Relaxed surfaces of YRhMoO6 (P-31c)

Miller indices refer to the conventional cell with roughly a = 5.1 Å, c = 9.8 Å. A slab's termination, or an adsorbate's site, needn't be the most stable one. Unless it was free, the lattice is the bulk crystal's, which may come from another functional.

A (10-12) slab with H2O added as an adsorbate (H2Mo12O73Rh12Y12), relaxed in r2SCAN with the first 36 atoms held:
111
Lattice="10.2174 0 0 0 13.2491 0 0 0 24.3482" pbc="T T F"
O 4.112 3.521 6.242
O 9.221 3.521 6.243
O 1.682 10.275 6.611
O 6.79 10.274 6.611
O 3.408 6.133 6.726
O 8.518 6.133 6.727
O 0.702 12.849 6.886
O 5.813 12.848 6.886
O 1.767 2.843 7.216
O 6.876 2.843 7.216
Mo 2.935 4.498 7.206
Mo 8.044 4.499 7.206
Rh 5.084 11.114 7.237
Rh 10.193 11.114 7.238
O 4.233 9.169 7.331
O 9.342 9.168 7.332
O 1.087 5.188 7.512
O 6.196 5.188 7.511
Y 2.293 0.644 7.679
Y 7.404 0.644 7.679
Y 0.076 7.185 7.922
Y 5.184 7.185 7.921
Rh 0.086 3.524 8.024
Rh 5.195 3.525 8.024
Mo 2.777 10.122 8.033
Mo 7.886 10.121 8.033
O 3.424 11.934 8.026
O 8.533 11.933 8.028
O 1.838 8.359 8.482
O 6.946 8.359 8.482
O 4.335 1.754 8.611
O 9.444 1.754 8.612
O 3.581 4.463 8.922
O 8.69 4.463 8.922
O 0.977 10.907 8.88
O 6.086 10.907 8.879
O 1.578 0.747 9.739
O 6.686 0.74 9.74
O 4.182 7.212 9.822
O 9.274 7.21 9.818
O 0.845 3.297 9.883
O 5.96 3.293 9.88
O 3.278 9.931 9.917
O 8.378 9.926 9.919
Mo 5.03 1.55 10.311
Mo 10.139 1.55 10.312
Rh 2.492 8.136 10.362
Rh 7.589 8.133 10.367
O 1.452 6.329 10.511
O 6.573 6.318 10.522
O 4.308 13.094 10.625
O 9.421 13.094 10.638
Y 2.558 4.382 10.927
Y 7.668 4.363 10.93
Y 5.105 11.009 10.93
Y 10.183 10.993 10.95
O 0.81 8.916 11.212
O 5.921 8.929 11.225
O 3.663 2.442 11.328
O 8.779 2.423 11.354
Rh 2.634 0.641 11.473
Rh 7.732 0.62 11.488
Mo 0.088 7.208 11.525
Mo 5.217 7.214 11.533
O 1.837 12.093 11.912
O 6.93 12.078 11.936
O 0.954 1.57 12.023
O 6.05 1.56 12.031
O 4.263 5.483 11.966
O 9.37 5.477 11.964
O 3.544 8.037 12.097
O 8.645 8.033 12.102
O 1.52 4.311 12.927
O 6.636 4.315 12.93
O 4.123 11.105 12.982
O 9.211 11.068 12.984
O 0.763 7.023 13.238
O 5.877 7.027 13.245
O 3.282 0.413 13.355
O 8.379 0.396 13.364
Rh 5.019 5.25 13.826
Rh 10.126 5.251 13.827
O 1.68 10.1 13.806
Mo 2.318 11.906 13.784
Mo 7.456 11.858 13.818
Y 5.047 1.568 13.936
Y 10.118 1.598 13.904
O 6.767 10.062 13.873
Y 2.81 8.119 14.129
Y 7.98 8.151 14.172
O 4.019 3.58 14.332
O 9.124 3.59 14.342
O 5.99 12.827 14.509
O 0.877 12.879 14.484
Mo 2.172 4.268 14.64
Mo 7.275 4.282 14.648
O 3.336 5.929 14.632
O 8.446 5.936 14.639
Rh 5.1 10.904 14.641
Rh 0.048 10.939 14.653
O 4.32 9.196 15.038
O 9.546 9.172 15.04
O 1.692 2.637 15.119
O 6.808 2.644 15.126
O 3.386 11.753 15.254
O 8.538 11.763 15.254
O 0.996 5.251 15.605
O 6.093 5.252 15.612
H 1.938 10.776 16.461
O 0.968 10.734 16.556
H 0.707 9.813 16.721

A (10-12) slab with H2O added as an adsorbate (H2Mo12O73Rh12Y12), relaxed in r2SCAN with the first 36 atoms held:
111
Lattice="10.2174 0 0 0 13.2491 0 0 0 24.3482" pbc="T T F"
O 4.112 3.521 6.242
O 9.221 3.521 6.243
O 1.682 10.275 6.611
O 6.79 10.274 6.611
O 3.408 6.133 6.726
O 8.518 6.133 6.727
O 0.702 12.849 6.886
O 5.813 12.848 6.886
O 1.767 2.843 7.216
O 6.876 2.843 7.216
Mo 2.935 4.498 7.206
Mo 8.044 4.499 7.206
Rh 5.084 11.114 7.237
Rh 10.193 11.114 7.238
O 4.233 9.169 7.331
O 9.342 9.168 7.332
O 1.087 5.188 7.512
O 6.196 5.188 7.511
Y 2.293 0.644 7.679
Y 7.404 0.644 7.679
Y 0.076 7.185 7.922
Y 5.184 7.185 7.921
Rh 0.086 3.524 8.024
Rh 5.195 3.525 8.024
Mo 2.777 10.122 8.033
Mo 7.886 10.121 8.033
O 3.424 11.934 8.026
O 8.533 11.933 8.028
O 1.838 8.359 8.482
O 6.946 8.359 8.482
O 4.335 1.754 8.611
O 9.444 1.754 8.612
O 3.581 4.463 8.922
O 8.69 4.463 8.922
O 0.977 10.907 8.88
O 6.086 10.907 8.879
O 1.561 0.747 9.732
O 6.681 0.739 9.74
O 4.164 7.212 9.82
O 9.266 7.211 9.816
O 0.836 3.301 9.891
O 5.951 3.289 9.882
O 3.273 9.932 9.919
O 8.377 9.929 9.92
Mo 5.01 1.546 10.336
Mo 10.13 1.562 10.313
Rh 2.478 8.139 10.366
Rh 7.583 8.135 10.366
O 1.437 6.337 10.5
O 6.552 6.329 10.516
O 4.285 13.078 10.594
O 9.404 13.109 10.646
Y 2.551 4.398 10.917
Y 7.65 4.373 10.918
Y 5.106 11.014 10.919
Y 10.192 11.01 10.906
O 0.795 8.929 11.213
O 5.906 8.927 11.218
O 8.761 2.431 11.348
O 3.622 2.45 11.301
Rh 2.627 0.637 11.461
Rh 7.709 0.629 11.49
Mo 0.077 7.219 11.526
Mo 5.191 7.221 11.535
O 1.831 12.09 11.912
O 6.939 12.07 11.935
O 6.007 1.537 12.036
O 0.946 1.561 12.029
O 4.253 5.481 11.968
O 9.366 5.477 11.961
O 3.528 8.031 12.109
O 8.636 8.03 12.106
O 1.517 4.294 12.928
O 6.631 4.313 12.928
O 4.126 11.096 12.972
O 9.24 11.107 12.966
O 0.771 7.018 13.226
O 5.882 7.023 13.236
O 3.28 0.396 13.328
O 8.367 0.403 13.374
Rh 5.017 5.254 13.82
Rh 10.129 5.251 13.818
O 1.689 10.092 13.804
O 6.787 10.067 13.837
Mo 2.329 11.901 13.776
Mo 7.441 11.881 13.817
Y 10.116 1.592 13.907
Y 5.021 1.577 14.059
Y 2.797 8.129 14.166
Y 7.938 8.13 14.17
O 4.007 3.598 14.326
O 9.135 3.591 14.333
O 5.997 12.821 14.53
O 0.892 12.865 14.51
Mo 2.169 4.288 14.638
Mo 7.283 4.287 14.641
O 3.329 5.926 14.63
O 8.453 5.934 14.634
Rh 0.035 10.911 14.602
Rh 5.123 10.892 14.618
O 4.378 9.168 14.979
O 9.54 9.171 14.956
O 6.844 2.653 15.139
O 1.708 2.642 15.164
O 8.546 11.734 15.236
O 3.416 11.76 15.243
O 0.99 5.265 15.6
O 6.101 5.262 15.602
H 3.669 0.144 16.05
H 2.996 1.547 15.982
O 3.861 1.103 16.077

A (10-12) slab with H2O added as an adsorbate (H2Mo12O73Rh12Y12), relaxed in r2SCAN with the first 36 atoms held:
111
Lattice="10.2174 0 0 0 13.2491 0 0 0 24.3482" pbc="T T F"
O 4.112 3.521 6.242
O 9.221 3.521 6.243
O 1.682 10.275 6.611
O 6.79 10.274 6.611
O 3.408 6.133 6.726
O 8.518 6.133 6.727
O 0.702 12.849 6.886
O 5.813 12.848 6.886
O 1.767 2.843 7.216
O 6.876 2.843 7.216
Mo 2.935 4.498 7.206
Mo 8.044 4.499 7.206
Rh 5.084 11.114 7.237
Rh 10.193 11.114 7.238
O 4.233 9.169 7.331
O 9.342 9.168 7.332
O 1.087 5.188 7.512
O 6.196 5.188 7.511
Y 2.293 0.644 7.679
Y 7.404 0.644 7.679
Y 0.076 7.185 7.922
Y 5.184 7.185 7.921
Rh 0.086 3.524 8.024
Rh 5.195 3.525 8.024
Mo 2.777 10.122 8.033
Mo 7.886 10.121 8.033
O 3.424 11.934 8.026
O 8.533 11.933 8.028
O 1.838 8.359 8.482
O 6.946 8.359 8.482
O 4.335 1.754 8.611
O 9.444 1.754 8.612
O 3.581 4.463 8.922
O 8.69 4.463 8.922
O 0.977 10.907 8.88
O 6.086 10.907 8.879
O 1.57 0.743 9.739
O 6.685 0.744 9.738
O 4.139 7.202 9.813
O 9.28 7.195 9.821
O 0.846 3.292 9.881
O 5.953 3.296 9.885
O 3.273 9.925 9.921
O 8.384 9.942 9.916
Mo 5.027 1.556 10.312
Mo 10.12 1.559 10.318
Rh 2.463 8.135 10.366
Rh 7.599 8.138 10.363
O 1.453 6.321 10.502
O 6.523 6.361 10.534
O 4.31 13.095 10.638
O 9.41 13.096 10.622
Y 2.54 4.369 10.92
Y 7.655 4.432 10.917
Y 5.122 10.999 10.922
Y 10.208 11.017 10.92
O 0.796 8.943 11.227
O 5.9 8.889 11.209
O 3.66 2.429 11.341
O 8.757 2.463 11.318
Rh 2.619 0.625 11.481
Rh 7.741 0.648 11.472
Mo 0.102 7.228 11.525
Mo 5.118 7.212 11.562
O 1.832 12.079 11.938
O 6.956 12.099 11.917
O 0.932 1.554 12.03
O 6.057 1.566 12.025
O 4.244 5.451 11.97
O 9.376 5.473 11.972
O 3.496 8.015 12.119
O 8.641 8.024 12.109
O 1.521 4.284 12.935
O 6.63 4.311 12.926
O 4.139 11.106 12.971
O 9.243 11.092 12.982
O 0.775 6.987 13.213
O 5.852 7.014 13.256
O 3.264 0.4 13.364
O 8.397 0.416 13.352
Rh 5.01 5.233 13.831
Rh 10.128 5.237 13.823
O 1.689 10.086 13.845
O 6.798 10.107 13.781
Mo 2.342 11.884 13.819
Mo 7.445 11.917 13.804
Y 5.023 1.586 13.913
Y 10.153 1.578 13.938
Y 7.855 8.123 14.127
O 4.009 3.568 14.342
O 9.126 3.575 14.346
Y 2.847 8.141 14.307
O 0.875 12.83 14.528
O 5.993 12.877 14.501
Mo 2.168 4.258 14.65
Mo 7.282 4.265 14.637
O 8.447 5.936 14.621
Rh 0.014 10.912 14.633
Rh 5.161 10.919 14.607
O 3.33 5.899 14.654
O 4.511 9.178 15.009
O 9.461 9.156 15.003
O 1.704 2.621 15.134
O 6.801 2.634 15.113
O 3.445 11.746 15.236
O 8.531 11.757 15.237
O 0.969 5.215 15.631
O 6.106 5.243 15.604
H 0.404 8.408 15.657
O 1.274 7.962 15.98
H 1.063 7.026 16.149

A (10-12) slab with H2O added as an adsorbate (H2Mo12O73Rh12Y12), relaxed in r2SCAN with the first 36 atoms held:
111
Lattice="10.2174 0 0 0 13.2491 0 0 0 24.3482" pbc="T T F"
O 4.112 3.521 6.242
O 9.221 3.521 6.243
O 1.682 10.275 6.611
O 6.79 10.274 6.611
O 3.408 6.133 6.726
O 8.518 6.133 6.727
O 0.702 12.849 6.886
O 5.813 12.848 6.886
O 1.767 2.843 7.216
O 6.876 2.843 7.216
Mo 2.935 4.498 7.206
Mo 8.044 4.499 7.206
Rh 5.084 11.114 7.237
Rh 10.193 11.114 7.238
O 4.233 9.169 7.331
O 9.342 9.168 7.332
O 1.087 5.188 7.512
O 6.196 5.188 7.511
Y 2.293 0.644 7.679
Y 7.404 0.644 7.679
Y 0.076 7.185 7.922
Y 5.184 7.185 7.921
Rh 0.086 3.524 8.024
Rh 5.195 3.525 8.024
Mo 2.777 10.122 8.033
Mo 7.886 10.121 8.033
O 3.424 11.934 8.026
O 8.533 11.933 8.028
O 1.838 8.359 8.482
O 6.946 8.359 8.482
O 4.335 1.754 8.611
O 9.444 1.754 8.612
O 3.581 4.463 8.922
O 8.69 4.463 8.922
O 0.977 10.907 8.88
O 6.086 10.907 8.879
O 1.567 0.747 9.735
O 6.689 0.741 9.738
O 4.122 7.194 9.811
O 9.287 7.19 9.823
O 0.84 3.291 9.878
O 5.953 3.292 9.884
O 3.273 9.919 9.922
O 8.38 9.96 9.915
Mo 5.024 1.546 10.311
Mo 10.106 1.558 10.321
Rh 2.45 8.135 10.369
Rh 7.605 8.142 10.359
O 1.46 6.316 10.511
O 6.513 6.391 10.566
O 4.315 13.081 10.633
O 9.408 13.093 10.622
Y 2.521 4.344 10.914
Y 7.635 4.463 10.906
Y 5.143 10.976 10.92
Y 10.206 11.014 10.916
O 5.893 8.841 11.206
O 0.785 8.946 11.228
O 3.663 2.427 11.338
O 8.75 2.473 11.313
Rh 2.623 0.626 11.467
Rh 7.745 0.652 11.471
Mo 0.106 7.223 11.524
Mo 5.038 7.196 11.587
O 1.836 12.085 11.922
O 6.966 12.1 11.92
O 0.937 1.557 12.022
O 6.056 1.56 12.024
O 4.242 5.424 11.961
O 9.37 5.481 11.977
O 8.636 8.025 12.112
O 3.461 8.012 12.151
O 1.52 4.292 12.935
O 6.636 4.295 12.926
O 4.155 11.123 12.96
O 9.251 11.087 12.989
O 0.771 6.992 13.216
O 5.847 7.001 13.264
O 3.27 0.401 13.351
O 8.403 0.416 13.351
Rh 5.012 5.215 13.833
Rh 10.128 5.242 13.825
O 1.692 10.111 13.818
O 6.819 10.102 13.779
Mo 2.367 11.887 13.799
Mo 7.45 11.922 13.806
Y 5.029 1.587 13.916
Y 10.165 1.585 13.936
Y 7.774 8.074 14.072
O 9.13 3.576 14.346
O 4.018 3.552 14.355
Y 2.778 8.127 14.424
O 0.885 12.823 14.525
O 5.999 12.873 14.503
Mo 7.286 4.255 14.636
O 8.44 5.938 14.621
Rh 0.03 10.948 14.633
Rh 5.171 10.902 14.597
Mo 2.166 4.252 14.652
O 3.338 5.881 14.651
O 9.446 9.15 14.998
O 4.533 9.165 14.995
O 1.708 2.601 15.115
O 6.81 2.625 15.119
O 3.458 11.734 15.223
O 8.544 11.772 15.24
H 0.033 8.67 15.457
O 0.978 5.192 15.632
O 6.101 5.233 15.598
O 1.311 8.154 16.002
H 1.11 7.361 16.507

A (10-12) slab with NH3 added as an adsorbate (H3Mo12NO72Rh12Y12), relaxed in r2SCAN with the first 36 atoms held:
112
Lattice="10.2174 0 0 0 13.2491 0 0 0 24.3482" pbc="T T F"
O 4.112 3.521 6.242
O 9.221 3.521 6.243
O 1.682 10.275 6.611
O 6.79 10.274 6.611
O 3.408 6.133 6.726
O 8.518 6.133 6.727
O 0.702 12.849 6.886
O 5.813 12.848 6.886
O 1.767 2.843 7.216
O 6.876 2.843 7.216
Mo 2.935 4.498 7.206
Mo 8.044 4.499 7.206
Rh 5.084 11.114 7.237
Rh 10.193 11.114 7.238
O 4.233 9.169 7.331
O 9.342 9.168 7.332
O 1.087 5.188 7.512
O 6.196 5.188 7.511
Y 2.293 0.644 7.679
Y 7.404 0.644 7.679
Y 0.076 7.185 7.922
Y 5.184 7.185 7.921
Rh 0.086 3.524 8.024
Rh 5.195 3.525 8.024
Mo 2.777 10.122 8.033
Mo 7.886 10.121 8.033
O 3.424 11.934 8.026
O 8.533 11.933 8.028
O 1.838 8.359 8.482
O 6.946 8.359 8.482
O 4.335 1.754 8.611
O 9.444 1.754 8.612
O 3.581 4.463 8.922
O 8.69 4.463 8.922
O 0.977 10.907 8.88
O 6.086 10.907 8.879
O 1.571 0.741 9.739
O 6.684 0.745 9.735
O 4.142 7.197 9.813
O 9.291 7.2 9.83
O 0.846 3.291 9.879
O 5.954 3.297 9.885
O 3.273 9.924 9.92
O 8.385 9.945 9.915
Mo 5.026 1.554 10.311
Mo 10.119 1.555 10.318
Rh 2.466 8.134 10.368
Rh 7.605 8.139 10.363
O 1.454 6.322 10.526
O 6.531 6.361 10.536
O 4.313 13.093 10.638
O 9.409 13.093 10.621
Y 2.54 4.366 10.918
Y 7.654 4.431 10.918
Y 5.12 10.993 10.922
Y 10.21 11.011 10.916
O 0.8 8.938 11.235
O 5.902 8.885 11.205
O 3.66 2.425 11.343
O 8.761 2.463 11.322
Rh 2.62 0.621 11.48
Rh 7.741 0.65 11.468
Mo 0.101 7.225 11.547
Mo 5.12 7.208 11.564
O 1.83 12.075 11.937
O 6.946 12.108 11.913
O 0.936 1.554 12.025
O 6.059 1.571 12.021
O 4.252 5.443 11.965
O 9.369 5.482 11.989
O 3.499 8.01 12.116
O 8.644 8.031 12.11
O 1.515 4.292 12.93
O 6.635 4.308 12.929
O 4.126 11.093 12.971
O 9.232 11.112 12.971
O 8.383 0.423 13.349
O 0.768 7.009 13.251
O 5.854 7.012 13.257
O 3.269 0.392 13.361
Rh 5.011 5.229 13.829
Rh 10.127 5.241 13.839
O 6.792 10.112 13.779
Mo 2.331 11.882 13.819
Mo 7.436 11.918 13.798
Y 5.021 1.585 13.906
Y 10.144 1.583 13.925
O 1.672 10.08 13.851
Y 7.87 8.124 14.14
O 4.018 3.564 14.348
O 9.125 3.575 14.348
Y 2.84 8.141 14.301
O 0.873 12.841 14.52
O 5.982 12.872 14.501
Mo 2.17 4.245 14.64
Mo 7.279 4.266 14.643
O 3.329 5.896 14.641
O 8.447 5.929 14.648
Rh 0 10.921 14.622
Rh 5.151 10.917 14.605
O 4.495 9.174 15.007
O 9.42 9.2 15.005
O 1.714 2.597 15.102
O 6.801 2.634 15.122
O 3.434 11.737 15.24
O 8.521 11.779 15.233
O 0.981 5.172 15.645
O 6.097 5.241 15.607
H 0.536 8.427 16.026
N 1.434 7.993 16.3
H 1.242 7.008 16.478
H 1.744 8.412 17.168

A (10-12) slab with NH3 added as an adsorbate (H3Mo12NO72Rh12Y12), relaxed in r2SCAN with the first 36 atoms held:
112
Lattice="10.2174 0 0 0 13.2491 0 0 0 24.3482" pbc="T T F"
O 4.112 3.521 6.242
O 9.221 3.521 6.243
O 1.682 10.275 6.611
O 6.79 10.274 6.611
O 3.408 6.133 6.726
O 8.518 6.133 6.727
O 0.702 12.849 6.886
O 5.813 12.848 6.886
O 1.767 2.843 7.216
O 6.876 2.843 7.216
Mo 2.935 4.498 7.206
Mo 8.044 4.499 7.206
Rh 5.084 11.114 7.237
Rh 10.193 11.114 7.238
O 4.233 9.169 7.331
O 9.342 9.168 7.332
O 1.087 5.188 7.512
O 6.196 5.188 7.511
Y 2.293 0.644 7.679
Y 7.404 0.644 7.679
Y 0.076 7.185 7.922
Y 5.184 7.185 7.921
Rh 0.086 3.524 8.024
Rh 5.195 3.525 8.024
Mo 2.777 10.122 8.033
Mo 7.886 10.121 8.033
O 3.424 11.934 8.026
O 8.533 11.933 8.028
O 1.838 8.359 8.482
O 6.946 8.359 8.482
O 4.335 1.754 8.611
O 9.444 1.754 8.612
O 3.581 4.463 8.922
O 8.69 4.463 8.922
O 0.977 10.907 8.88
O 6.086 10.907 8.879
O 1.583 0.739 9.739
O 6.694 0.734 9.737
O 4.183 7.227 9.816
O 9.285 7.199 9.823
O 0.85 3.293 9.879
O 5.968 3.293 9.878
O 3.27 9.935 9.919
O 8.387 9.927 9.918
Mo 10.142 1.545 10.308
Mo 5.042 1.554 10.302
Rh 2.491 8.135 10.364
Rh 7.599 8.131 10.364
O 1.466 6.321 10.531
O 6.578 6.319 10.515
O 4.319 13.1 10.638
O 9.434 13.086 10.635
Y 7.676 4.372 10.929
Y 0.002 10.991 10.932
Y 5.102 11.005 10.927
Y 2.531 4.352 10.986
O 0.809 8.906 11.225
O 5.929 8.931 11.215
O 8.786 2.428 11.349
O 3.689 2.423 11.353
Rh 2.63 0.63 11.482
Rh 7.748 0.626 11.476
Mo 0.094 7.192 11.54
Mo 5.214 7.216 11.52
O 4.271 5.485 11.932
O 1.823 12.091 11.93
O 6.936 12.09 11.928
O 0.958 1.579 12.017
O 6.079 1.568 12.011
O 9.388 5.462 11.977
O 3.55 8.041 12.091
O 8.642 8.017 12.103
O 6.615 4.302 12.922
O 1.551 4.342 13.005
O 4.109 11.108 12.975
O 9.217 11.107 12.971
O 5.872 7.026 13.236
O 0.757 7.022 13.255
O 3.26 0.411 13.366
O 8.369 0.41 13.364
Rh 4.994 5.251 13.8
O 1.658 10.099 13.822
O 6.771 10.093 13.827
Mo 2.31 11.907 13.82
Mo 7.417 11.905 13.818
Y 5.017 1.613 13.872
Y 10.123 1.611 13.894
Rh 10.135 5.243 13.855
Y 2.82 8.148 14.13
Y 7.919 8.14 14.152
O 3.994 3.575 14.278
O 9.103 3.587 14.343
O 0.853 12.866 14.509
O 5.964 12.868 14.507
Mo 7.248 4.292 14.641
O 8.413 5.923 14.636
O 3.318 5.969 14.579
Rh 0.002 10.919 14.616
Rh 5.114 10.918 14.62
Mo 2.154 4.28 14.79
O 4.394 9.186 14.995
O 9.491 9.187 14.985
O 6.789 2.655 15.13
O 1.619 2.629 15.152
O 3.404 11.758 15.245
O 8.512 11.759 15.241
O 6.024 5.233 15.617
O 0.922 5.302 15.66
H 4.174 4.604 16.659
N 3.213 4.31 16.823
H 3.225 3.396 17.261
H 2.766 4.964 17.456

A (10-12) slab with NH3 added as an adsorbate (H3Mo12NO72Rh12Y12), relaxed in r2SCAN with the first 36 atoms held:
112
Lattice="10.2174 0 0 0 13.2491 0 0 0 24.3482" pbc="T T F"
O 4.112 3.521 6.242
O 9.221 3.521 6.243
O 1.682 10.275 6.611
O 6.79 10.274 6.611
O 3.408 6.133 6.726
O 8.518 6.133 6.727
O 0.702 12.849 6.886
O 5.813 12.848 6.886
O 1.767 2.843 7.216
O 6.876 2.843 7.216
Mo 2.935 4.498 7.206
Mo 8.044 4.499 7.206
Rh 5.084 11.114 7.237
Rh 10.193 11.114 7.238
O 4.233 9.169 7.331
O 9.342 9.168 7.332
O 1.087 5.188 7.512
O 6.196 5.188 7.511
Y 2.293 0.644 7.679
Y 7.404 0.644 7.679
Y 0.076 7.185 7.922
Y 5.184 7.185 7.921
Rh 0.086 3.524 8.024
Rh 5.195 3.525 8.024
Mo 2.777 10.122 8.033
Mo 7.886 10.121 8.033
O 3.424 11.934 8.026
O 8.533 11.933 8.028
O 1.838 8.359 8.482
O 6.946 8.359 8.482
O 4.335 1.754 8.611
O 9.444 1.754 8.612
O 3.581 4.463 8.922
O 8.69 4.463 8.922
O 0.977 10.907 8.88
O 6.086 10.907 8.879
O 1.571 0.738 9.738
O 6.677 0.745 9.738
O 4.157 7.212 9.815
O 9.272 7.212 9.819
O 0.839 3.289 9.883
O 5.949 3.298 9.887
O 3.271 9.93 9.919
O 8.38 9.931 9.918
Mo 10.123 1.547 10.336
Mo 5.02 1.558 10.313
Rh 2.475 8.137 10.365
Rh 7.587 8.139 10.365
O 1.443 6.331 10.511
O 6.547 6.334 10.505
O 4.301 13.103 10.637
O 9.392 13.083 10.606
Y 2.54 4.376 10.92
Y 7.66 4.391 10.918
Y 5.095 11.01 10.913
Y 10.213 11.017 10.919
O 0.798 8.929 11.216
O 5.904 8.925 11.212
O 3.652 2.436 11.34
O 8.739 2.445 11.317
Rh 2.61 0.63 11.483
Rh 7.729 0.635 11.476
Mo 0.083 7.222 11.531
Mo 5.185 7.216 11.525
O 1.836 12.073 11.925
O 6.933 12.088 11.928
O 0.913 1.538 12.029
O 6.047 1.564 12.03
O 4.249 5.479 11.961
O 9.36 5.486 11.968
O 3.527 8.034 12.104
O 8.639 8.036 12.106
O 1.513 4.307 12.929
O 6.617 4.307 12.921
O 4.132 11.108 12.968
O 9.228 11.11 12.969
O 0.775 7.024 13.232
O 5.872 7.022 13.229
O 3.264 0.405 13.368
O 8.365 0.404 13.359
Rh 5.011 5.254 13.819
Rh 10.121 5.26 13.823
O 1.68 10.072 13.819
O 6.784 10.088 13.806
Mo 2.332 11.885 13.811
Mo 7.431 11.9 13.803
Y 5.012 1.592 13.912
Y 10.101 1.582 14.032
Y 2.818 8.127 14.163
Y 7.904 8.132 14.157
O 4.016 3.592 14.334
O 9.108 3.61 14.328
O 0.885 12.822 14.51
O 5.985 12.859 14.526
Mo 2.166 4.283 14.643
Mo 7.268 4.295 14.634
O 3.336 5.935 14.637
O 8.436 5.94 14.633
Rh 0.015 10.882 14.607
Rh 5.133 10.907 14.61
O 4.413 9.17 14.965
O 9.503 9.154 14.974
O 1.721 2.654 15.151
O 6.796 2.662 15.153
O 3.425 11.736 15.24
O 8.522 11.722 15.244
O 0.987 5.263 15.607
O 6.093 5.276 15.599
N 9.213 1.162 16.303
H 9.049 0.161 16.391
H 8.307 1.618 16.376
H 9.785 1.466 17.082

A (10-12) slab with NH3 added as an adsorbate (H3Mo12NO72Rh12Y12), relaxed in r2SCAN with the first 36 atoms held:
112
Lattice="10.2174 0 0 0 13.2491 0 0 0 24.3482" pbc="T T F"
O 4.112 3.521 6.242
O 9.221 3.521 6.243
O 1.682 10.275 6.611
O 6.79 10.274 6.611
O 3.408 6.133 6.726
O 8.518 6.133 6.727
O 0.702 12.849 6.886
O 5.813 12.848 6.886
O 1.767 2.843 7.216
O 6.876 2.843 7.216
Mo 2.935 4.498 7.206
Mo 8.044 4.499 7.206
Rh 5.084 11.114 7.237
Rh 10.193 11.114 7.238
O 4.233 9.169 7.331
O 9.342 9.168 7.332
O 1.087 5.188 7.512
O 6.196 5.188 7.511
Y 2.293 0.644 7.679
Y 7.404 0.644 7.679
Y 0.076 7.185 7.922
Y 5.184 7.185 7.921
Rh 0.086 3.524 8.024
Rh 5.195 3.525 8.024
Mo 2.777 10.122 8.033
Mo 7.886 10.121 8.033
O 3.424 11.934 8.026
O 8.533 11.933 8.028
O 1.838 8.359 8.482
O 6.946 8.359 8.482
O 4.335 1.754 8.611
O 9.444 1.754 8.612
O 3.581 4.463 8.922
O 8.69 4.463 8.922
O 0.977 10.907 8.88
O 6.086 10.907 8.879
O 1.58 0.742 9.741
O 6.685 0.741 9.737
O 4.179 7.209 9.823
O 9.279 7.209 9.821
O 0.848 3.296 9.882
O 5.96 3.295 9.881
O 3.278 9.931 9.918
O 8.379 9.924 9.921
Mo 10.14 1.548 10.31
Mo 5.03 1.552 10.31
Rh 2.491 8.136 10.364
Rh 7.591 8.131 10.366
O 1.453 6.328 10.516
O 6.573 6.315 10.517
O 4.31 13.095 10.63
O 9.421 13.092 10.632
Y 2.558 4.379 10.927
Y 7.672 4.364 10.93
Y 5.107 11.011 10.931
Y 10.182 10.994 10.958
O 0.814 8.918 11.223
O 5.923 8.927 11.226
O 3.662 2.437 11.327
O 8.784 2.428 11.35
Rh 2.632 0.635 11.48
Rh 7.736 0.626 11.481
Mo 0.09 7.21 11.534
Mo 5.217 7.212 11.526
O 1.827 12.094 11.939
O 6.924 12.093 11.929
O 0.954 1.568 12.022
O 6.056 1.566 12.027
O 4.264 5.481 11.97
O 9.373 5.475 11.972
O 3.548 8.037 12.094
O 8.647 8.028 12.1
O 1.526 4.303 12.931
O 6.638 4.307 12.931
O 4.117 11.101 12.983
O 9.204 11.081 12.977
O 0.768 7.019 13.245
O 5.871 7.018 13.242
O 3.28 0.412 13.36
O 8.391 0.403 13.354
Rh 5.021 5.243 13.828
Rh 10.132 5.245 13.833
Mo 7.484 11.847 13.8
Mo 2.323 11.899 13.809
Y 5.056 1.557 13.931
Y 10.128 1.591 13.903
O 1.686 10.095 13.852
O 6.776 10.061 13.855
Y 2.834 8.123 14.134
Y 7.95 8.131 14.169
O 4.024 3.572 14.338
O 9.13 3.583 14.345
O 6.016 12.828 14.495
O 0.886 12.874 14.528
Mo 2.178 4.263 14.643
Mo 7.28 4.274 14.647
O 3.342 5.924 14.637
O 8.451 5.923 14.646
Rh 5.121 10.913 14.629
Rh 0.041 10.934 14.694
O 4.351 9.197 15.033
O 9.485 9.179 15.021
O 1.697 2.634 15.132
O 6.814 2.638 15.134
O 3.42 11.776 15.254
O 8.535 11.781 15.276
O 1.004 5.245 15.612
O 6.1 5.247 15.614
N 0.87 10.747 16.593
H 1.888 10.792 16.598
H 0.542 9.835 16.901
H 0.509 11.458 17.219
